Relaxed point defects in Ga2NaKO4 (I-4)

Each is one defect in a periodic cell, named by the atoms that it adds and removes. Nearby atoms may have rearranged, and its site needn't be the most stable one. Unless it was free, the lattice is the bulk crystal's, which may come from another functional.

Na in place of one O atom (Ga16K8Na9O31, charge +2, atomic moments summing to 0.6 μB), loosely relaxed in r2SCAN:
64
Lattice="5.4353 5.4353 -7.5737 5.4353 5.4353 7.5737 5.4353 -5.4353 -7.5737" pbc="T T T"
Na 10.287 -0.545 -12.306
O 9.796 1.769 -12.052
Ga 8.283 2.685 -11.303
O 9.035 -1.253 -10.561
Na 10.874 0.396 -10.228
Ga 8.14 -0.035 -9.465
K 10.878 2.851 -9.183
O 6.867 -0.964 -8.527
O 12.289 4.771 -8.465
O 9.467 0.762 -8.435
O 6.833 4.748 -8.364
Na 13.56 2.713 -7.71
Ga 5.485 -0.139 -7.627
Na 8.361 -2.487 -7.462
Na 8.191 2.711 -7.485
Ga 10.872 0.072 -7.412
O 6.308 1.34 -6.854
O 11.732 1.552 -6.719
O 10.082 4.124 -6.747
Ga 5.462 2.6 -5.859
K 13.364 5.57 -5.851
Ga 5.465 -2.94 -5.771
K 8.135 5.575 -5.798
Ga 10.889 2.836 -5.687
K 8.016 -0.038 -5.499
O 7.221 -2.619 -5.41
O 6.731 3.556 -4.892
O 4.192 1.96 -4.692
O 9.559 1.97 -4.747
O 12.166 3.625 -4.61
O 9.845 7.231 -4.503
Ga 8.109 2.777 -3.919
Ga 8.31 8.049 -3.884
Ga 13.6 2.737 -3.834
Na 5.217 0.242 -3.551
Na 10.896 5.392 -3.639
O 8.882 -1.236 -3.104
O 7.284 1.321 -3.085
O 8.872 4.164 -2.955
O 12.826 6.721 -2.914
O 3.589 -1.306 -2.83
O 7.404 6.913 -2.762
K 10.849 2.655 -2.148
Ga 8.107 0.055 -2.022
Ga 2.671 0.041 -1.933
K 5.48 2.756 -1.898
Ga 8.171 5.472 -1.879
K 10.885 8.166 -1.94
O 3.93 0.927 -0.911
O 9.394 0.871 -0.943
O 6.76 4.744 -0.919
O 9.486 6.171 -0.815
Na 8.134 2.825 -0.152
Ga 10.723 -0.034 -0.075
Ga 5.385 0.139 -0.062
O 6.207 1.643 0.641
O 9.951 9.392 0.795
O 10.124 3.859 0.87
O 4.694 4.194 1.203
K 8.229 5.464 1.817
Ga 5.551 2.734 1.962
O 6.949 3.493 2.878
Na 5.436 5.415 3.466
O 7.35 6.663 4.46

Na in place of one Ga atom (Ga15K8Na9O32, charge -2), relaxed in r2SCAN:
64
Lattice="5.4353 5.4353 -7.5737 5.4353 5.4353 7.5737 5.4353 -5.4353 -7.5737" pbc="T T T"
O 9.595 1.87 -12.278
Ga 13.57 2.724 -11.279
O 8.996 -1.282 -10.425
K 10.765 2.737 -9.552
Ga 8.142 0.055 -9.483
O 6.839 -0.769 -8.484
O 12.215 4.597 -8.546
O 9.43 0.834 -8.404
O 7.198 4.373 -8.38
Na 13.518 2.676 -7.8
Ga 5.436 -0.001 -7.545
Na 8.196 2.644 -7.349
O 6.494 -3.676 -6.773
O 11.707 1.441 -6.752
O 10.105 4.034 -6.661
O 6.272 1.342 -6.602
K 13.65 5.395 -5.872
K 8.092 5.472 -5.872
Ga 5.516 -2.676 -5.668
Ga 5.358 2.674 -5.667
Ga 10.929 2.726 -5.669
K 8.133 -0.111 -5.601
O 9.593 1.873 -4.725
O 6.714 3.562 -4.704
O 12.204 3.529 -4.605
O 9.542 7.336 -4.605
O 6.643 -1.871 -4.407
O 4.229 1.868 -4.409
Ga 8.145 2.695 -3.872
Na 5.437 -0.001 -3.791
Na 5.436 5.431 -3.849
Na 10.871 5.431 -3.789
Ga 2.739 2.706 -3.704
O 3.567 -1.207 -3.171
O 7.308 1.204 -3.169
O 8.968 4.102 -2.973
O 12.775 6.761 -2.979
O 9 -1.281 -2.87
O 7.313 6.71 -2.856
K 5.546 2.693 -1.976
Ga 2.762 -0.082 -1.91
Ga 8.111 0.077 -1.909
Ga 8.165 5.376 -1.908
K 10.834 2.656 -1.704
K 10.911 8.209 -1.703
O 4.093 0.834 -0.973
O 9.468 6.202 -0.911
O 9.111 1.058 -0.808
O 6.879 4.596 -0.829
Na 2.789 2.755 -0.226
Na 0.001 -0.003 -0.003
Ga 5.437 -0.001 -0.03
Ga 5.436 5.433 -0.004
Na 8.116 2.786 0.221
O 4.6 3.99 0.822
O 9.813 9.108 0.803
O 6.208 1.402 0.906
O 10.035 4.09 0.97
Ga 5.38 2.705 1.903
K 8.173 5.542 1.974
O 6.715 3.557 2.849
Ga 8.164 2.736 3.701
Na 5.436 5.433 3.85
O 7.309 6.712 4.703

Na in place of one Ga atom (Ga15K8Na9O32, charge -1, atomic moments summing to 0.8 μB), relaxed in r2SCAN:
64
Lattice="5.4353 5.4353 -7.5737 5.4353 5.4353 7.5737 5.4353 -5.4353 -7.5737" pbc="T T T"
O 9.605 1.861 -12.284
Ga 13.589 2.73 -11.278
O 8.989 -1.299 -10.428
Ga 8.141 0.044 -9.486
K 10.776 2.739 -9.531
O 6.834 -0.784 -8.491
O 12.239 4.612 -8.527
O 9.429 0.828 -8.414
O 7.2 4.41 -8.33
Na 13.498 2.655 -7.808
Ga 5.435 -0.001 -7.565
Na 5.435 5.432 -7.512
Na 8.219 2.627 -7.349
O 6.507 -3.672 -6.759
O 11.7 1.441 -6.753
O 10.099 4.029 -6.674
O 6.272 1.352 -6.627
K 13.621 5.387 -5.821
K 8.125 5.474 -5.816
Ga 5.495 -2.655 -5.658
Ga 5.377 2.653 -5.658
Ga 10.92 2.722 -5.673
K 8.14 -0.098 -5.626
O 9.578 1.88 -4.727
O 6.702 3.569 -4.709
O 12.189 3.521 -4.602
O 9.558 7.345 -4.599
O 6.666 -1.872 -4.439
O 4.207 1.869 -4.441
Ga 8.139 2.709 -3.876
Na 5.437 -0.001 -3.799
Na 5.436 5.433 -3.786
Na 10.871 5.431 -3.783
Ga 2.722 2.701 -3.705
O 3.568 -1.225 -3.151
O 7.307 1.222 -3.148
O 8.96 4.112 -2.978
O 12.781 6.752 -2.983
O 9.012 -1.267 -2.869
O 7.321 6.728 -2.856
K 5.533 2.691 -1.956
Ga 2.764 -0.08 -1.928
Ga 8.109 0.074 -1.926
Ga 8.166 5.388 -1.91
K 10.81 2.659 -1.747
K 10.934 8.209 -1.738
O 4.07 0.816 -0.956
O 9.471 6.22 -0.916
O 9.111 1.021 -0.761
O 6.878 4.603 -0.84
Na 2.812 2.78 -0.24
Ga 5.438 -0.002 -0.021
Ga 5.436 5.433 -0.01
Na 8.091 2.803 0.218
O 4.609 3.989 0.821
O 9.801 9.105 0.82
O 6.214 1.405 0.893
O 10.033 4.08 0.945
Ga 5.39 2.707 1.899
K 8.166 5.531 1.949
O 6.73 3.549 2.846
Ga 8.169 2.722 3.697
Na 5.436 5.432 3.773
O 7.298 6.697 4.701

Ga in place of one O atom (Ga17K8Na8O31, charge +1), loosely relaxed in r2SCAN:
64
Lattice="5.4353 5.4353 -7.5737 5.4353 5.4353 7.5737 5.4353 -5.4353 -7.5737" pbc="T T T"
O 8.994 -1.361 -10.413
Ga 8.122 0.026 -9.565
K 10.794 2.817 -9.397
O 6.775 -0.771 -8.592
O 9.391 0.85 -8.512
O 6.983 4.236 -8.514
O 12.356 4.67 -8.371
Na 8.247 -2.605 -8.016
Ga 10.86 0.028 -7.709
Ga 10.895 5.418 -7.508
Na 8.207 2.603 -7.366
Ga 5.567 4.703 -7.429
O 11.627 1.468 -6.84
Ga 5.46 -4.077 -6.604
O 6.354 1.306 -6.64
O 10.071 4.052 -6.578
K 8.262 -0.098 -5.709
Ga 10.889 2.675 -5.664
K 13.633 5.224 -5.714
Ga 5.401 2.465 -5.581
K 8.163 5.534 -5.598
Ga 5.544 -2.1 -5.531
O 4.205 -3.453 -4.997
O 6.695 3.471 -4.702
O 9.582 1.852 -4.645
O 12.202 3.386 -4.583
O 4.234 1.772 -4.346
O 6.636 -1.501 -4.214
Na 10.932 5.404 -4.06
Ga 8.178 2.768 -3.829
Ga 2.74 2.628 -3.652
Ga 8.111 -2.518 -3.645
Na 5.468 5.363 -3.648
Na 5.477 0.176 -3.255
O 12.878 6.611 -3.264
O 8.981 4.32 -3.192
O 3.551 -1.311 -3.141
O 7.276 6.861 -2.928
O 9.069 -1.189 -2.747
O 7.565 1.518 -2.611
K 10.954 7.992 -2.233
K 10.721 2.766 -2.022
Ga 8.175 5.501 -2.031
Ga 2.734 -0.165 -1.927
K 5.483 2.715 -1.816
Ga 8.28 0.102 -1.694
O 4.081 0.675 -0.967
O 6.885 4.69 -0.989
O 9.478 6.312 -1.039
O 9.64 0.767 -0.543
Na 8.046 8.02 -0.292
Ga 10.854 5.538 -0.096
Na 8.035 2.889 0.153
O 4.639 3.958 0.624
O 9.862 8.843 0.718
O 9.917 4.315 0.922
O 6.227 1.384 0.991
Ga 5.368 2.781 1.839
K 8.055 5.625 1.977
O 6.701 3.587 2.831
O 4.016 2.138 2.907
Ga 8.165 2.705 3.572
Na 5.451 5.445 3.902
O 7.296 6.698 4.857

Ga in place of one O atom (Ga17K8Na8O31, charge -1), loosely relaxed in r2SCAN:
64
Lattice="5.4353 5.4353 -7.5737 5.4353 5.4353 7.5737 5.4353 -5.4353 -7.5737" pbc="T T T"
O 9.532 1.899 -12.034
Na 10.847 0.073 -11.377
Ga 13.516 2.783 -11.239
O 8.933 -1.34 -10.427
Ga 8.072 0.046 -9.525
K 10.766 2.778 -9.403
O 6.747 -0.819 -8.588
O 9.394 0.774 -8.45
O 6.898 4.398 -8.475
O 12.343 4.627 -8.386
Na 13.529 2.659 -7.737
Ga 10.873 0.019 -7.586
Ga 5.423 -0.107 -7.522
Na 8.133 2.653 -7.502
Ga 5.466 5.31 -7.506
Ga 6.809 -3.599 -7.013
O 11.703 1.486 -6.814
O 6.273 1.334 -6.709
O 10.027 4.055 -6.747
Ga 5.39 2.639 -5.751
Ga 10.883 2.75 -5.75
K 13.66 5.43 -5.755
K 8.061 -0.168 -5.584
K 8.198 5.398 -5.52
Ga 5.522 -2.652 -5.292
O 9.573 1.887 -4.771
O 6.68 3.487 -4.709
O 12.151 3.557 -4.673
O 4.16 1.908 -4.588
O 9.513 7.386 -4.545
O 6.542 -1.673 -4.046
Ga 8.152 2.687 -3.895
Ga 13.554 2.696 -3.797
Na 10.877 5.462 -3.849
Na 5.283 0.113 -3.451
O 8.913 4.182 -3.065
O 7.419 1.272 -2.974
O 12.659 6.711 -2.994
O 3.446 -1.25 -2.939
O 9.058 -1.273 -2.877
O 7.313 6.75 -2.795
K 10.787 2.68 -2.087
K 5.607 2.783 -2.134
Ga 8.193 0.002 -1.868
Ga 8.142 5.386 -1.88
Ga 2.639 0.024 -1.844
K 10.801 8.037 -1.817
O 4.217 0.813 -1.188
O 9.436 0.818 -0.794
O 6.863 4.569 -0.828
O 9.399 6.129 -0.774
Na 3.306 3.066 -0.677
Ga 5.444 0.031 -0.048
Na 8.207 2.683 0.207
O 9.954 9.209 0.669
O 6.187 1.409 0.942
O 4.638 4.06 0.887
O 10.088 3.952 1.021
Ga 5.353 2.724 1.937
K 8.152 5.455 1.916
O 6.68 3.557 2.899
Ga 8.068 2.758 3.83
Na 5.445 5.362 3.792
O 7.281 6.668 4.539

Ga in place of one O atom (Ga17K8Na8O31, charge -3), loosely relaxed in r2SCAN:
64
Lattice="5.4353 5.4353 -7.5737 5.4353 5.4353 7.5737 5.4353 -5.4353 -7.5737" pbc="T T T"
Na 10.976 0.25 -11.79
O 8.893 -1.329 -10.345
Ga 8.122 0.1 -9.453
K 10.798 2.748 -9.5
O 6.604 -0.62 -8.72
O 6.893 4.393 -8.528
O 12.417 4.55 -8.38
O 9.406 0.781 -8.325
Na 8.104 2.684 -7.612
Ga 5.617 5.316 -7.41
O 10.097 3.972 -6.922
O 6.275 1.4 -6.692
O 11.717 1.468 -6.728
Ga 7.026 -3.726 -6.618
K 13.598 5.415 -5.851
Ga 5.431 2.675 -5.665
Ga 10.878 2.771 -5.746
Ga 5.355 -2.461 -5.635
K 7.997 -0.182 -5.581
K 8.598 5.119 -5.249
O 3.918 -3.425 -4.829
O 9.562 1.919 -4.754
O 6.731 3.444 -4.582
O 12.12 3.601 -4.643
O 4.146 1.965 -4.536
O 9.811 7.132 -4.34
Ga 7.891 -2.924 -4.163
O 6.292 -1.668 -4.19
Na 10.796 -0.037 -3.754
Ga 13.523 2.738 -3.75
Ga 8.18 2.612 -3.738
Na 5.259 0.141 -3.447
Na 10.987 5.384 -3.335
O 8.858 -1.404 -3.235
O 3.436 -1.212 -2.955
O 7.398 1.208 -2.874
O 7.206 6.621 -2.902
O 12.796 6.827 -2.901
O 8.92 4.023 -2.766
K 5.635 2.883 -2.114
Ga 8.234 -0.206 -1.995
K 10.718 8.198 -2.022
Ga 2.66 0.059 -1.803
Ga 8.083 5.424 -1.843
K 10.856 2.619 -1.7
O 4.329 0.794 -1.332
O 9.598 0.527 -0.98
O 9.358 6.353 -0.899
O 6.885 4.594 -0.698
Na 3.316 2.96 -0.61
Ga 5.499 0.021 -0.137
Na 8.132 8.108 -0.08
Ga 10.761 5.52 -0.018
Ga 5.438 5.424 0.099
Na 8.153 2.732 0.19
O 6.204 1.462 0.794
O 9.993 9.247 0.785
O 9.835 4.221 0.868
O 4.617 4.013 0.956
Ga 5.337 2.625 1.99
K 8.086 5.522 2.077
O 6.621 3.599 2.913
Ga 8.071 2.829 3.762
O 7.257 6.706 4.578

Ga in place of one O atom (Ga17K8Na8O31, charge -2, atomic moments summing to 0.6 μB), loosely relaxed in r2SCAN:
64
Lattice="5.4353 5.4353 -7.5737 5.4353 5.4353 7.5737 5.4353 -5.4353 -7.5737" pbc="T T T"
O 9.473 1.931 -12.212
Na 10.896 0.145 -11.604
Ga 13.455 2.684 -11.403
O 8.926 -1.317 -10.411
Ga 8.105 0.08 -9.496
K 10.774 2.759 -9.462
O 6.683 -0.716 -8.649
O 6.852 4.409 -8.59
O 9.405 0.786 -8.395
O 12.375 4.568 -8.365
Na 8.096 2.702 -7.592
Ga 10.866 0.016 -7.523
Ga 5.536 5.328 -7.475
O 10.04 3.996 -6.87
Ga 6.975 -3.749 -6.811
O 11.703 1.492 -6.772
O 6.291 1.395 -6.722
Ga 10.869 2.774 -5.75
K 13.613 5.429 -5.829
Ga 5.416 2.675 -5.725
K 8.017 -0.157 -5.584
Ga 5.46 -2.583 -5.485
K 8.464 5.216 -5.297
O 9.564 1.906 -4.76
O 4.139 1.954 -4.602
O 6.7 3.461 -4.629
O 12.112 3.602 -4.65
O 9.648 7.291 -4.409
O 6.465 -1.709 -4.113
Ga 8.157 2.63 -3.803
Ga 13.538 2.736 -3.796
Na 5.27 0.116 -3.5
Na 10.931 5.402 -3.49
O 8.975 -1.316 -3.018
O 3.446 -1.23 -2.984
O 12.725 6.766 -2.958
O 7.381 1.214 -2.944
O 8.914 4.067 -2.873
O 7.271 6.667 -2.866
K 5.63 2.837 -2.115
Ga 8.199 -0.084 -1.896
Ga 2.653 0.045 -1.856
K 10.835 2.626 -1.871
K 10.758 8.096 -1.916
Ga 8.106 5.391 -1.84
O 4.304 0.78 -1.339
O 9.457 0.721 -0.829
O 9.381 6.234 -0.834
Na 3.303 3.017 -0.65
O 6.875 4.579 -0.73
Ga 5.45 0.016 -0.117
Na 8.122 8.097 -0.102
Ga 10.818 5.43 0.031
Na 8.203 2.714 0.231
O 9.975 9.237 0.706
O 6.163 1.434 0.842
O 4.611 4.057 0.937
O 9.973 4.149 1.03
Ga 5.33 2.673 1.945
K 8.088 5.505 2.003
O 6.659 3.551 2.875
Ga 8.079 2.784 3.778
Na 5.409 5.367 3.795
O 7.276 6.699 4.53

Ga in place of one K atom (Ga17K7Na8O32, charge +2), loosely relaxed in r2SCAN:
64
Lattice="5.4353 5.4353 -7.5737 5.4353 5.4353 7.5737 5.4353 -5.4353 -7.5737" pbc="T T T"
O 9.599 1.915 -12.212
Ga 13.508 2.749 -11.27
Na 10.848 0.147 -11.198
Ga 8.251 2.645 -11.222
O 8.95 -1.344 -10.504
O 9.19 3.715 -9.88
Ga 8.192 -0.022 -9.49
O 9.724 0.988 -8.767
O 11.928 4.463 -8.779
Ga 10.71 2.795 -8.714
O 6.774 4.593 -8.437
O 7.024 -0.793 -8.303
Na 7.912 2.714 -7.668
Ga 5.5 0.002 -7.536
Ga 16.204 5.386 -7.545
Na 8.15 -2.683 -7.39
O 11.628 1.714 -7.144
O 10.043 3.823 -7.049
O 6.198 -4.044 -6.76
O 6.279 1.445 -6.685
K 8.164 5.415 -5.763
Ga 5.43 -2.732 -5.715
Ga 10.864 2.724 -5.714
K 8.157 0.016 -5.59
Ga 5.411 2.702 -5.64
K 13.602 5.396 -5.56
O 6.747 -1.932 -4.713
O 9.576 1.967 -4.679
O 12.158 3.43 -4.651
O 4.184 1.801 -4.589
O 6.675 3.6 -4.625
O 9.528 7.379 -4.587
Ga 2.74 2.61 -3.769
Ga 8.123 2.788 -3.801
Na 5.502 -0.138 -3.696
Na 10.864 5.461 -3.706
O 7.34 1.315 -2.96
O 8.935 4.282 -3.027
O 8.956 -1.269 -2.891
O 12.757 6.663 -2.913
O 7.178 7.036 -2.477
K 10.865 8.135 -1.959
Ga 8.071 -0.007 -1.928
K 5.439 2.713 -1.938
Ga 8.159 5.495 -1.863
Ga 2.717 -0.083 -1.792
K 10.868 2.697 -1.838
O 9.527 6.229 -0.886
O 3.907 0.891 -0.785
O 6.947 4.568 -0.825
O 9.254 0.754 -0.748
Na 8.296 8.152 -0.28
Ga 5.359 0.059 -0.053
Ga 5.515 5.439 -0.104
Na 8.156 2.688 0.125
O 10.061 4.008 0.834
O 9.979 9.361 0.846
O 6.19 1.352 0.946
O 4.754 4.144 0.963
K 8.099 5.497 1.748
Ga 5.47 2.743 2.004
O 6.84 3.516 3.038
Na 5.43 5.392 3.875
O 7.39 6.526 4.573

Ga in place of one K atom (Ga17K7Na8O32, charge +1, atomic moments summing to 0.8 μB), loosely relaxed in r2SCAN:
64
Lattice="5.4353 5.4353 -7.5737 5.4353 5.4353 7.5737 5.4353 -5.4353 -7.5737" pbc="T T T"
O 9.566 1.916 -12.219
Ga 13.54 2.739 -11.287
Ga 8.215 2.663 -11.23
Na 10.839 0.191 -11.142
O 8.947 -1.343 -10.517
Ga 8.172 -0.043 -9.477
Ga 10.735 2.8 -8.807
O 9.627 0.886 -8.661
O 12.03 4.595 -8.698
O 6.761 4.617 -8.417
O 6.983 -0.832 -8.316
Na 7.962 2.728 -7.699
Ga 5.498 -0.007 -7.527
Ga 16.202 5.399 -7.529
Na 8.142 -2.686 -7.375
O 11.66 1.632 -7.044
O 10.063 3.849 -7.015
O 6.198 -4.042 -6.723
O 6.285 1.454 -6.701
Ga 5.427 -2.731 -5.681
Ga 10.873 2.715 -5.722
K 8.163 5.414 -5.746
K 8.161 0.02 -5.622
Ga 5.41 2.705 -5.649
K 13.594 5.396 -5.578
O 6.769 -1.927 -4.717
O 9.585 1.945 -4.686
O 4.184 1.808 -4.589
O 12.146 3.46 -4.644
O 6.678 3.599 -4.631
O 9.555 7.359 -4.594
Ga 2.729 2.631 -3.786
Ga 8.133 2.772 -3.826
Na 5.499 -0.162 -3.65
Na 10.868 5.454 -3.732
O 7.346 1.314 -2.988
O 8.978 4.223 -3.021
O 8.968 -1.262 -2.898
O 12.747 6.651 -2.92
O 7.298 6.91 -2.606
O 3.62 -1.597 -2.412
Ga 8.1 0.023 -1.925
K 5.438 2.706 -1.942
K 10.872 2.696 -1.85
Ga 8.194 5.439 -1.872
K 10.865 8.135 -1.938
Ga 2.681 -0.039 -1.802
O 9.529 6.211 -0.871
O 9.298 0.799 -0.765
O 3.891 0.904 -0.767
O 6.952 4.548 -0.824
Na 8.241 8.136 -0.304
Ga 5.512 5.421 -0.082
Ga 5.361 0.075 -0.04
Na 8.159 2.689 0.137
O 9.965 9.359 0.837
O 6.208 1.379 0.942
O 10.059 4.01 0.867
O 4.729 4.107 0.953
K 8.106 5.487 1.778
Ga 5.468 2.741 1.993
O 6.806 3.532 3.033
Na 5.422 5.4 3.846
O 7.349 6.581 4.578

Ga in place of one Na atom (Ga17K8Na7O32, charge +2), loosely relaxed in r2SCAN:
64
Lattice="5.4353 5.4353 -7.5737 5.4353 5.4353 7.5737 5.4353 -5.4353 -7.5737" pbc="T T T"
O 9.853 1.604 -12.015
Ga 10.867 0.002 -11.359
Ga 13.512 2.651 -11.412
Ga 8.216 2.644 -11.312
O 9.266 -1.012 -10.705
Ga 8.216 0.031 -9.448
K 10.923 2.757 -9.368
O 6.846 4.598 -8.539
O 6.906 -0.799 -8.442
O 9.482 0.831 -8.401
O 12.326 4.661 -8.407
Na 8.188 2.712 -7.634
Ga 10.865 0.001 -7.471
Na 13.593 2.756 -7.512
O 6.259 -4.051 -6.75
O 6.234 1.479 -6.707
O 10.094 3.976 -6.741
O 11.703 1.417 -6.612
K 8.188 5.38 -5.782
K 13.543 5.495 -5.781
Ga 5.463 -2.784 -5.7
Ga 5.404 2.787 -5.7
K 8.118 0.023 -5.636
Ga 10.88 2.746 -5.63
O 9.49 2.004 -4.654
O 6.679 -1.925 -4.639
O 4.189 1.929 -4.634
O 12.194 3.599 -4.594
O 9.545 7.272 -4.593
O 6.446 3.837 -4.441
Na 5.431 -0.001 -3.816
Na 10.865 0.001 -3.787
Ga 2.79 2.787 -3.836
Na 10.866 5.432 -3.762
Ga 8.082 2.792 -3.739
O 7.036 6.452 -3.134
O 3.594 -1.323 -2.984
O 7.268 1.323 -2.987
O 8.863 -1.378 -2.921
O 8.94 4.19 -2.937
O 12.793 6.679 -2.942
Ga 2.741 -0.012 -1.944
Ga 8.119 0.012 -1.946
K 10.888 2.748 -1.938
Ga 8.082 5.408 -1.874
K 10.847 8.121 -1.941
K 5.375 2.674 -1.794
O 9.45 0.836 -0.966
O 9.389 6.239 -0.867
O 3.968 0.773 -0.83
O 6.808 4.61 -0.836
Ga 10.867 0.001 -0.105
Na 8.111 2.73 -0.063
Ga 5.431 0.001 0
Ga 10.865 5.436 0.001
Na 2.706 2.681 0.062
O 6.207 1.465 0.826
O 10.04 9.492 0.831
O 10.063 3.961 0.871
O 4.595 4.019 0.962
Ga 5.42 2.69 1.942
K 8.179 5.418 1.944
O 6.81 3.433 2.919
O 7.437 6.814 4.653
